Relaxed structures: I-42d CaGeN2(110) on P21/m ZrSe3(001)

3 cells of CaGeN2(110) on 4 of ZrSe3(001), with [1-10] along [010]; the film is strained by +2.2% and −2.1% in the plane and +0.5% along its normal. The learned potential PET-MAD placed the film on the substrate, for up to three pairs of terminations. DFT then relaxed up to 6 Å on each side of the interface, with the rest of the substrate held and the rest of the film rigid, and the same atoms of each slab alone.

The interface (30 Ca, 30 Ge, 60 N, 72 Se and 24 Zr atoms), relaxed in r2SCAN+rVV10:
216
Lattice="-7.522 0 0 -3.761 -10.8353 0 0 0 60.48" pbc="T T F"
Se -10.35 -8.68 7.239
Se -6.589 -8.68 7.239
Se -6.58 -5.603 7.214
Se -2.819 -5.603 7.214
Se -6.589 -3.263 7.239
Se -2.828 -3.263 7.239
Se -6.58 -0.185 7.214
Se -2.819 -0.185 7.214
Zr -8.465 -9.857 8.859
Zr -4.704 -9.857 8.859
Zr -8.465 -4.44 8.859
Zr -4.704 -4.44 8.859
Se -8.462 -7.146 9.846
Se -4.701 -7.146 9.846
Se -4.701 -1.728 9.846
Se -0.94 -1.728 9.846
Se -10.344 -9.858 10.842
Se -6.583 -9.858 10.842
Se -6.583 -4.44 10.842
Se -2.822 -4.44 10.842
Zr -6.582 -7.147 11.828
Zr -2.821 -7.147 11.828
Zr -6.582 -1.729 11.828
Zr -2.821 -1.729 11.828
Se -8.462 -8.345 13.432
Se -4.701 -8.345 13.432
Se -8.462 -2.928 13.432
Se -4.701 -2.928 13.432
Se -8.462 -5.992 13.489
Se -4.701 -5.992 13.489
Se -4.701 -0.574 13.489
Se -0.94 -0.574 13.489
Se -10.343 -9.779 16.669
Se -6.582 -9.779 16.669
Se -6.582 -7.425 16.726
Se -2.821 -7.425 16.726
Se -6.582 -4.362 16.669
Se -2.821 -4.362 16.669
Se -6.582 -2.008 16.726
Se -2.821 -2.008 16.726
Zr -8.462 -8.624 18.331
Zr -4.701 -8.624 18.331
Zr -8.462 -3.206 18.331
Zr -4.701 -3.206 18.331
Se -8.462 -5.911 19.303
Se -4.701 -5.911 19.303
Se -4.701 -0.493 19.303
Se -0.94 -0.493 19.303
Se -10.343 -8.626 20.319
Se -6.582 -8.626 20.319
Se -6.582 -3.208 20.319
Se -2.821 -3.208 20.319
Zr -6.582 -5.913 21.292
Zr -2.821 -5.913 21.292
Zr -6.582 -0.495 21.292
Zr -2.821 -0.495 21.292
Se -8.462 -7.112 22.896
Se -4.701 -7.112 22.896
Se -4.701 -1.694 22.896
Se -0.94 -1.694 22.896
Se -8.462 -10.175 22.953
Se -4.701 -10.175 22.953
Se -8.462 -4.758 22.953
Se -4.701 -4.758 22.953
Se -10.343 -8.545 26.133
Se -6.582 -8.545 26.133
Se -6.582 -3.128 26.133
Se -2.821 -3.128 26.133
Se -6.582 -6.191 26.19
Se -2.821 -6.191 26.19
Se -6.582 -0.774 26.19
Se -2.821 -0.774 26.19
Zr -8.462 -7.39 27.795
Zr -4.701 -7.39 27.795
Zr -4.701 -1.972 27.795
Zr -0.94 -1.972 27.795
Se -8.463 -10.099 28.76
Se -4.702 -10.09 28.762
Se -8.459 -4.679 28.777
Se -4.698 -4.679 28.77
Se -6.579 -7.386 29.785
Se -2.821 -7.387 29.784
Se -6.582 -1.974 29.782
Se -2.818 -1.969 29.782
Zr -10.341 -10.101 30.743
Zr -6.588 -10.085 30.745
Zr -6.571 -4.683 30.762
Zr -2.825 -4.671 30.761
Se -0.94 -0.439 32.345
Se -8.475 -8.92 32.398
Se -4.702 -8.902 32.363
Se -8.472 -5.88 32.377
Se -4.694 -5.829 32.447
Se -8.444 -3.498 32.392
Se -4.692 -3.47 32.354
Se -4.692 -0.447 32.366
N -6.451 -7.358 35.292
N -2.708 -3.758 35.301
Ca -4.164 -1.594 35.333
N -6.469 -0.155 35.278
Ca -4.161 -8.737 35.397
Ca -7.927 -5.151 35.369
Ge -7.827 -8.275 35.873
Ge -4.079 -4.68 35.89
Ge -7.845 -1.057 35.881
N -9.574 -7.745 35.964
N -5.822 -4.133 35.968
N -2.075 -0.544 35.971
N -7.565 -9.378 37.294
N -3.82 -5.801 37.29
N -7.571 -2.158 37.3
Ge -6.029 -10.366 37.537
Ca -9.714 -10.275 37.478
Ge -9.784 -6.755 37.54
Ca -5.984 -6.631 37.501
Ge -6.028 -3.136 37.542
Ca -2.211 -3.011 37.495
N -4.439 -9.427 37.783
N -8.216 -5.786 37.778
N -4.452 -2.176 37.776
N -10.072 -7.625 39.154
N -6.307 -4.022 39.151
N -2.553 -0.403 39.152
Ge -4.148 -8.547 39.42
Ge -7.913 -4.928 39.424
Ge -4.151 -1.32 39.424
Ca -7.877 -8.549 39.483
Ca -4.111 -4.941 39.481
Ca -7.874 -1.299 39.483
N -5.717 -7.596 39.739
N -1.959 -3.981 39.739
N -5.715 -0.365 39.738
N -3.848 -9.414 41.059
N -7.609 -5.802 41.059
N -3.848 -2.19 41.059
Ca -6.023 -10.402 41.367
Ge -9.784 -10.348 41.367
Ca -9.784 -6.79 41.367
Ge -6.023 -6.736 41.367
Ca -6.023 -3.179 41.367
Ge -2.262 -3.124 41.367
N -8.199 -9.411 41.673
N -4.438 -5.799 41.673
N -8.199 -2.187 41.673
N -6.32 -7.603 42.993
N -2.559 -3.991 42.993
N -6.32 -0.379 42.993
Ca -4.143 -8.596 43.298
Ge -7.905 -8.541 43.299
Ca -7.904 -4.984 43.298
Ge -4.144 -4.929 43.299
Ca -4.143 -1.372 43.298
Ge -7.905 -1.317 43.299
N -9.49 -7.607 43.605
N -5.729 -3.995 43.605
N -1.968 -0.383 43.605
N -7.609 -9.414 44.922
N -3.848 -5.802 44.922
N -7.609 -2.19 44.922
Ca -9.784 -10.402 45.23
Ge -6.023 -10.348 45.23
Ca -6.023 -6.79 45.23
Ge -9.784 -6.736 45.23
Ca -2.262 -3.179 45.23
Ge -6.023 -3.124 45.23
N -4.438 -9.411 45.537
N -8.199 -5.799 45.537
N -4.438 -2.187 45.537
N -10.081 -7.603 46.856
N -6.32 -3.991 46.856
N -2.559 -0.379 46.856
Ca -7.904 -8.596 47.161
Ge -4.144 -8.541 47.162
Ca -4.143 -4.984 47.161
Ge -7.905 -4.929 47.162
Ca -7.904 -1.372 47.161
Ge -4.144 -1.317 47.162
N -5.729 -7.607 47.468
N -1.968 -3.995 47.468
N -5.729 -0.383 47.468
N -3.835 -9.4 48.786
N -7.596 -5.788 48.786
N -3.835 -2.176 48.786
Ca -5.995 -10.342 49.048
Ca -9.756 -6.73 49.048
Ca -5.995 -3.118 49.048
Ge -9.791 -10.349 49.101
Ge -6.03 -6.737 49.101
Ge -2.269 -3.125 49.101
N -8.192 -9.435 49.374
N -4.431 -5.823 49.374
N -8.192 -2.212 49.374
N -6.327 -7.609 50.743
N -2.566 -3.997 50.743
N -6.327 -0.385 50.743
Ge -7.91 -8.56 50.983
Ca -4.082 -8.445 51.038
Ge -4.149 -4.948 50.983
Ca -7.843 -4.833 51.038
Ge -7.91 -1.336 50.983
Ca -4.082 -1.221 51.038
N -9.453 -7.589 51.234
N -5.692 -3.978 51.234
N -1.931 -0.366 51.234
Ge -5.954 -10.079 52.639
N -7.701 -9.555 52.556
Ge -9.715 -6.467 52.639
N -3.94 -5.943 52.556
Ge -5.954 -2.855 52.639
N -7.701 -2.332 52.556
Ca -9.799 -10.592 53.157
Ca -6.038 -6.981 53.157
Ca -2.277 -3.369 53.157
N -4.608 -9.159 53.266
N -8.369 -5.547 53.266
N -4.608 -1.935 53.266

The strained slab of I-42d CaGeN2(110) alone (30 Ca, 30 Ge and 60 N atoms), relaxed in r2SCAN+rVV10:
120
Lattice="-7.522 0 0 -3.761 -10.8353 0 0 0 32" pbc="T T F"
N -6.475 -7.338 7.005
N -2.714 -3.726 7.005
N -6.475 -0.114 7.005
Ca -4.153 -8.775 7.126
Ca -7.914 -5.163 7.126
Ca -4.153 -1.552 7.126
Ge -7.831 -8.261 7.619
Ge -4.07 -4.649 7.619
Ge -7.831 -1.037 7.619
N -9.582 -7.731 7.702
N -5.821 -4.119 7.702
N -2.06 -0.507 7.702
N -7.568 -9.369 9.034
N -3.807 -5.757 9.034
N -7.568 -2.145 9.034
Ca -9.721 -10.246 9.228
Ca -5.96 -6.635 9.228
Ca -2.199 -3.023 9.228
Ge -6.025 -10.347 9.278
Ge -9.786 -6.735 9.278
Ge -6.025 -3.124 9.278
N -4.444 -9.389 9.512
N -8.205 -5.777 9.512
N -4.444 -2.165 9.512
N -10.066 -7.612 10.89
N -6.305 -4.001 10.89
N -2.544 -0.389 10.89
Ca -7.87 -8.527 11.223
Ge -4.144 -8.528 11.161
Ge -7.905 -4.916 11.161
Ca -4.109 -4.915 11.223
Ca -7.87 -1.303 11.223
Ge -4.144 -1.305 11.161
N -5.712 -7.578 11.476
N -1.951 -3.966 11.476
N -5.712 -0.354 11.476
N -3.843 -9.399 12.796
N -7.604 -5.788 12.796
N -3.843 -2.176 12.796
Ca -6.018 -10.388 13.105
Ge -9.779 -10.334 13.105
Ca -9.779 -6.776 13.105
Ge -6.018 -6.722 13.105
Ca -6.018 -3.164 13.105
Ge -2.257 -3.11 13.105
N -8.194 -9.396 13.412
N -4.433 -5.785 13.412
N -8.194 -2.173 13.412
N -6.315 -7.589 14.731
N -2.554 -3.977 14.731
N -6.315 -0.365 14.731
Ca -4.138 -8.581 15.036
Ge -7.899 -8.527 15.037
Ca -7.899 -4.97 15.036
Ge -4.138 -4.915 15.037
Ca -4.138 -1.358 15.036
Ge -7.899 -1.303 15.037
N -9.485 -7.592 15.343
N -5.724 -3.981 15.343
N -1.963 -0.369 15.343
N -7.604 -9.399 16.66
N -3.843 -5.788 16.66
N -7.604 -2.176 16.66
Ca -9.779 -10.388 16.968
Ge -6.018 -10.334 16.968
Ca -6.018 -6.776 16.968
Ge -9.779 -6.722 16.968
Ca -2.257 -3.164 16.968
Ge -6.018 -3.11 16.968
N -4.433 -9.396 17.275
N -8.194 -5.785 17.275
N -4.433 -2.173 17.275
N -10.076 -7.589 18.594
N -6.315 -3.977 18.594
N -2.554 -0.365 18.594
Ca -7.899 -8.581 18.899
Ge -4.138 -8.527 18.9
Ca -4.138 -4.97 18.899
Ge -7.899 -4.915 18.9
Ca -7.899 -1.358 18.899
Ge -4.138 -1.303 18.9
N -5.724 -7.592 19.206
N -1.963 -3.981 19.206
N -5.724 -0.369 19.206
N -3.83 -9.386 20.524
N -7.591 -5.774 20.524
N -3.83 -2.162 20.524
Ge -9.785 -10.335 20.839
Ca -5.989 -10.327 20.786
Ca -9.75 -6.716 20.786
Ge -6.024 -6.723 20.839
Ca -5.989 -3.104 20.786
Ge -2.263 -3.111 20.839
N -8.187 -9.421 21.112
N -4.426 -5.809 21.112
N -8.187 -2.197 21.112
N -6.321 -7.595 22.481
N -2.56 -3.983 22.481
N -6.321 -0.371 22.481
Ge -7.904 -8.545 22.721
Ge -4.143 -4.934 22.721
Ge -7.905 -1.322 22.721
Ca -4.077 -8.431 22.776
Ca -7.838 -4.819 22.776
Ca -4.077 -1.207 22.776
N -9.447 -7.575 22.972
N -5.686 -3.963 22.972
N -1.925 -0.351 22.972
N -7.696 -9.541 24.294
N -3.934 -5.929 24.294
N -7.696 -2.317 24.294
Ge -5.949 -10.065 24.377
Ge -9.71 -6.453 24.377
Ge -5.949 -2.841 24.377
Ca -9.793 -10.578 24.894
Ca -6.032 -6.966 24.894
Ca -2.271 -3.355 24.894
N -4.603 -9.144 25.004
N -8.364 -5.532 25.004
N -4.603 -1.921 25.004
